Relaxed structures: Cmcm TlI(001) on Pm-3m SrTiO3(110)

3 cells of TlI(001) on 4 of SrTiO3(110), with [110] along [1-11]; the film is strained by −0.8% and −1.9% in the plane and +1.9% along its normal. The learned potential PET-MAD placed the film on the substrate, for up to three pairs of terminations. DFT then relaxed up to 6 Å on each side of the interface, with the rest of the substrate held and the rest of the film rigid, and the same atoms of each slab alone.

The interface (21 I, 84 O, 28 Sr, 28 Ti and 21 Tl atoms), relaxed in r2SCAN+rVV10:
182
Lattice="3.902 5.5182 0 -11.7059 5.5182 0 0 0 50.4" pbc="T T F"
O -5.85 4.438 6.682
O -1.948 4.438 6.682
O 1.954 4.438 6.682
O -5.85 9.956 6.682
O -3.9 2.602 7.587
O 0.002 2.602 7.587
O -7.802 8.12 7.587
O -3.9 8.12 7.587
Ti -5.852 3.034 7.71
Ti -1.95 3.034 7.71
Ti 1.952 3.034 7.71
Ti -5.852 8.552 7.71
Sr 0.002 0.075 7.764
Sr -7.802 5.593 7.764
Sr -3.901 5.593 7.764
Sr 0.002 5.593 7.764
O -1.95 1.203 9
O -9.754 6.721 9
O -5.852 6.721 9
O -1.95 6.721 9
O -5.853 3.964 9.26
O -1.952 3.964 9.26
O 1.951 3.964 9.26
O -5.854 9.482 9.26
Sr -3.901 2.793 10.534
Sr 0.001 2.793 10.534
O -7.804 5.502 10.495
O -3.902 5.502 10.495
O 0 5.502 10.495
Ti -9.753 5.583 10.488
Ti -5.851 5.583 10.488
Ti -1.949 5.583 10.488
Ti 1.953 5.583 10.488
Sr -7.803 8.312 10.534
Sr -3.901 8.312 10.534
O -7.804 11.02 10.495
O -1.951 1.38 11.88
O -5.853 4.139 11.88
O -1.951 4.139 11.88
O 1.951 4.139 11.88
O -9.755 6.898 11.88
O -5.853 6.898 11.88
O -1.951 6.898 11.88
O -5.853 9.657 11.88
Sr 0 0 13.26
Ti -5.853 2.759 13.26
O -3.902 2.759 13.26
Ti -1.951 2.759 13.26
O 0 2.759 13.26
Ti 1.951 2.759 13.26
Sr -7.804 5.518 13.26
Sr -3.902 5.518 13.26
Sr 0 5.518 13.26
O -7.804 8.277 13.26
Ti -5.853 8.277 13.26
O -3.902 8.277 13.26
O -1.951 1.38 14.639
O -5.853 4.139 14.639
O -1.951 4.139 14.639
O 1.951 4.139 14.639
O -9.755 6.898 14.639
O -5.853 6.898 14.639
O -1.951 6.898 14.639
O -5.853 9.657 14.639
O 0 0 16.019
Sr -3.902 2.759 16.019
Sr 0 2.759 16.019
Ti -9.755 5.518 16.019
O -7.804 5.518 16.019
Ti -5.853 5.518 16.019
O -3.902 5.518 16.019
Ti -1.951 5.518 16.019
O 0 5.518 16.019
Ti 1.951 5.518 16.019
Sr -7.804 8.277 16.019
Sr -3.902 8.277 16.019
O -1.951 1.38 17.399
O -5.853 4.139 17.399
O -1.951 4.139 17.399
O 1.951 4.139 17.399
O -9.755 6.898 17.399
O -5.853 6.898 17.399
O -1.951 6.898 17.399
O -5.853 9.657 17.399
Sr 0 0 18.778
Ti -5.853 2.759 18.778
O -3.902 2.759 18.778
Ti -1.951 2.759 18.778
O 0 2.759 18.778
Ti 1.951 2.759 18.778
Sr -7.804 5.518 18.778
Sr -3.902 5.518 18.778
Sr 0 5.518 18.778
O -7.804 8.277 18.778
Ti -5.853 8.277 18.778
O -3.902 8.277 18.778
O -5.852 4.183 20.082
O -1.958 4.169 20.102
O 1.943 4.15 20.093
O -5.841 9.671 20.087
O -1.938 1.401 20.212
O -9.763 6.915 20.221
O -5.85 6.935 20.246
O -1.958 6.937 20.239
Sr -3.905 8.281 21.449
Sr -0.003 2.744 21.516
Sr -3.854 2.76 21.494
Ti -9.763 5.547 21.545
O -7.806 5.478 21.528
Ti -5.863 5.545 21.542
O 0.002 5.51 21.53
Sr -7.844 8.285 21.499
O -7.803 10.946 21.521
O -3.903 5.481 21.56
Ti -1.951 5.532 21.562
Ti 1.959 5.537 21.559
O -5.865 3.889 22.682
O -1.9 3.913 22.743
O 1.896 3.914 22.748
O -5.828 9.416 22.725
O -1.9 1.149 23.052
O -9.796 6.624 23.067
O -5.885 6.565 23.145
O -1.94 6.614 23.123
Ti -5.862 2.866 24.14
O -3.896 2.657 24.235
Sr 0.073 5.573 24.245
O -7.812 8.096 24.179
O -3.913 8.067 24.207
Ti -5.86 8.35 24.17
Sr 0.005 0.043 24.346
Ti 1.976 2.921 24.307
Ti -1.917 2.985 24.329
Sr -7.86 5.459 24.348
O -0.004 2.596 24.404
Sr -3.934 5.482 24.379
O -1.876 4.424 25.349
O -5.938 4.152 25.386
O 1.99 4.319 25.365
O -5.936 9.63 25.423
I -9.324 6.926 26.997
I -2.433 1.58 27.181
Tl 0.027 3.883 27.463
I -4.864 6.693 27.515
Tl -6.827 9.515 27.636
Tl -5.888 3.291 27.713
I -1.347 6.048 30.317
I -8.023 4.195 30.363
Tl 2.268 5.859 30.383
Tl -6.951 7.489 30.359
I 1.073 2.334 30.534
Tl -4.021 4.232 30.456
I -2.609 2.452 32.995
Tl 0.123 4.335 33.003
I -5.21 6.131 32.995
Tl -8.982 6.175 33.003
Tl -2.479 8.014 33.003
I -7.811 9.81 32.995
I 1.09 2.281 35.657
I -8.015 4.12 35.657
Tl -4.245 4.068 35.651
Tl 2.259 5.907 35.651
I -1.511 5.96 35.657
Tl -6.846 7.747 35.651
I -2.609 2.452 38.307
Tl 0.123 4.335 38.315
I -5.21 6.131 38.307
Tl -8.982 6.175 38.315
Tl -2.479 8.014 38.315
I -7.811 9.81 38.307
I 1.05 2.261 41.034
I -8.055 4.1 41.034
I -1.551 5.94 41.034
Tl -4.259 4.04 41.054
Tl 2.244 5.879 41.054
Tl -6.86 7.718 41.054
Tl 0.023 4.295 43.62
Tl -9.082 6.135 43.62
Tl -2.579 7.974 43.62
I -2.791 2.316 43.675
I -5.392 5.995 43.675
I -7.994 9.673 43.675

The strained slab of Cmcm TlI(001) alone (21 I and 21 Tl atoms), relaxed in r2SCAN+rVV10:
42
Lattice="3.902 5.5182 0 -11.7059 5.5182 0 0 0 30.24" pbc="T T F"
I -2.767 2.321 7.152
Tl 0.051 4.308 7.244
I -5.37 5.998 7.152
Tl -9.064 6.137 7.249
Tl -2.563 7.973 7.249
I -7.974 9.676 7.154
Tl -4.255 4.03 9.731
Tl 2.249 5.876 9.737
Tl -6.857 7.708 9.734
I 1.048 2.251 9.756
I -8.059 4.087 9.756
I -1.555 5.928 9.758
I -2.601 2.448 12.466
Tl 0.13 4.331 12.473
I -5.203 6.127 12.466
Tl -8.975 6.171 12.473
Tl -2.472 8.01 12.473
I -7.804 9.806 12.466
I 1.097 2.277 15.127
I -8.008 4.116 15.127
Tl -4.237 4.064 15.122
Tl 2.266 5.903 15.122
I -1.504 5.956 15.127
Tl -6.839 7.743 15.122
I -2.601 2.448 17.778
Tl 0.13 4.331 17.786
I -5.203 6.127 17.778
Tl -8.975 6.171 17.786
Tl -2.472 8.01 17.786
I -7.804 9.806 17.778
I 1.057 2.257 20.505
Tl -4.252 4.036 20.525
I -8.047 4.096 20.505
I -1.544 5.936 20.505
Tl 2.251 5.875 20.525
Tl -6.853 7.715 20.525
I -2.784 2.312 23.146
Tl 0.03 4.291 23.09
I -5.385 5.991 23.146
Tl -9.075 6.131 23.09
Tl -2.571 7.97 23.09
I -7.987 9.669 23.146
